Relaxed crystal structures

Y2Cu9Al8 (R-3m), relaxed in r2SCAN:
{"group": "R-3m", "cell": {"a": 8.763, "c": 12.616}, "sites": [["Y", "6c", 0, 0, 0.3431], ["Al", "6c", 0, 0, 0.0993], ["Cu", "9d", 0.5, 0, 0.5], ["Cu", "18f", 0.2917, 0, 0], ["Al", "18h", 0.503, 0.497, 0.1498]]}

Y2Cu15Al2 (R-3m), relaxed in r2SCAN:
{"group": "R-3m", "cell": {"a": 8.453, "c": 12.627}, "sites": [["Y", "6c", 0, 0, 0.3487], ["Al", "6c", 0, 0, 0.1028], ["Cu", "9d", 0.5, 0, 0.5], ["Cu", "18f", 0.2944, 0, 0], ["Cu", "18h", 0.5001, 0.4999, 0.1523]]}

YNi5Ge3 (Cmcm), relaxed in r2SCAN:
{"group": "Cmcm", "cell": {"a": 3.703, "b": 11.964, "c": 11.637}, "sites": [["Y", "4c", 0, 0.1576, 0.25], ["Ni", "8f", 0, 0.4495, 0.1442], ["Ni", "8f", 0, 0.194, 0.5667], ["Ni", "4a", 0, 0, 0], ["Ge", "8f", 0, 0.6197, 0.0449], ["Ge", "4c", 0, 0.8866, 0.25]]}

YNi4CuSi3 (Cmcm), relaxed in r2SCAN:
{"group": "Cmcm", "cell": {"a": 3.035, "b": 10.902, "c": 14.603}, "sites": [["Y", "4c", 0, 0.2265, 0.25], ["Ni", "8f", 0, 0.5421, 0.1451], ["Ni", "8f", 0, 0.1675, 0.6069], ["Cu", "4a", 0, 0, 0], ["Si", "8f", 0, 0.1915, 0.0562], ["Si", "4c", 0, 0.9548, 0.25]]}
